Relaxed structures from a DFT study of gaseous AsCl2(NEtMe); name: dichloro(ethylmethylamino)arsine

They can include metastable forms and fragments. An ion may have rearranged or come apart. Learned potentials proposed many of the starting structures.

The neutral form of AsCl2(NEtMe) (1 As, 3 C, 2 Cl, 8 H and 1 N atoms, singlet), relaxed in ωB97X-D3(BJ):
15
pbc="F F F"
As -1.931 -0.548 1.063
Cl -3.5 0.562 0.052
Cl -1.772 0.783 2.814
C 1.427 -1.086 -1.02
C 0.665 -0.829 0.276
N -0.532 -0.005 0.074
C -0.275 1.405 -0.18
H 0.774 -1.568 -1.763
H 2.289 -1.744 -0.829
H 1.813 -0.152 -1.456
H 0.348 -1.796 0.705
H 1.329 -0.357 1.026
H 0.294 1.523 -1.115
H 0.295 1.868 0.646
H -1.225 1.943 -0.293

The cation of AsCl2(NEtMe) (1 As, 3 C, 2 Cl, 8 H and 1 N atoms, charge +1, doublet), relaxed in ωB97X-D3(BJ):
15
pbc="F F F"
As -1.867 -0.769 0.792
Cl -2.8 0.006 -0.957
Cl -2.561 0.605 2.255
C 0.96 -1.301 -1.078
C 0.998 -0.602 0.293
N -0.191 0.208 0.459
C -0.116 1.631 0.278
H 0.096 -1.977 -1.167
H 1.874 -1.902 -1.184
H 0.923 -0.566 -1.895
H 1.008 -1.356 1.099
H 1.885 0.04 0.391
H 0.421 1.844 -0.663
H 0.484 2.055 1.105
H -1.114 2.085 0.27

The anion of AsCl2(NEtMe) (1 As, 3 C, 2 Cl, 8 H and 1 N atoms, charge -1, doublet), relaxed in ωB97X-D3(BJ):
15
pbc="F F F"
As -1.999 -0.342 0.886
Cl -2.656 -0.23 -1.561
Cl -1.268 -1.043 3.155
C 1.048 -1.13 -0.776
C 0.818 -0.389 0.545
N -0.379 0.436 0.573
C -0.333 1.627 -0.247
H 0.185 -1.773 -1.008
H 1.954 -1.759 -0.714
H 1.174 -0.434 -1.62
H 0.744 -1.108 1.374
H 1.688 0.26 0.768
H -0.278 1.416 -1.331
H 0.542 2.241 0.043
H -1.241 2.227 -0.084

The neutral form of AsCl(NEtMe) (1 As, 3 C, 1 Cl, 8 H and 1 N atoms, doublet), relaxed in ωB97X-D3(BJ):
14
pbc="F F F"
As -1.522 -1.427 -1.128
Cl -2.897 -1.187 0.58
C 1.182 -0.519 1.034
C 0.984 -0.358 -0.473
N -0.391 -0.048 -0.868
C -0.893 1.254 -0.461
H 2.226 -0.787 1.259
H 0.527 -1.313 1.426
H 0.95 0.411 1.575
H 1.639 0.44 -0.865
H 1.282 -1.287 -0.986
H -0.177 2.035 -0.767
H -1.854 1.455 -0.956
H -1.054 1.331 0.629

The cation of AsCl(NEtMe) (1 As, 3 C, 1 Cl, 8 H and 1 N atoms, charge +1, singlet), relaxed in ωB97X-D3(BJ):
14
pbc="F F F"
As -0.224 0.547 -1.881
Cl -0.741 -0.922 -3.288
C 0.455 1.852 0.657
C 0.215 0.364 0.839
N -0.137 -0.364 -0.406
C -0.368 -1.798 -0.205
H 1.303 2.062 -0.016
H 0.706 2.289 1.634
H -0.44 2.381 0.289
H -0.609 0.183 1.548
H 1.111 -0.131 1.246
H 0.541 -2.244 0.223
H -1.199 -1.924 0.506
H -0.613 -2.296 -1.147

The anion of AsCl(NEtMe) (1 As, 3 C, 1 Cl, 8 H and 1 N atoms, charge -1, singlet), relaxed in ωB97X-D3(BJ):
14
pbc="F F F"
As -2.151 -0.51 0.114
Cl -2.037 0.127 2.384
C 0.924 -1.721 -0.265
C 0.705 -0.254 0.08
N -0.555 0.283 -0.424
C -0.532 1.735 -0.411
H 1.895 -2.071 0.13
H 0.913 -1.867 -1.358
H 0.116 -2.332 0.164
H 0.776 -0.116 1.181
H 1.531 0.342 -0.361
H 0.307 2.119 -1.03
H -1.479 2.118 -0.817
H -0.414 2.148 0.613
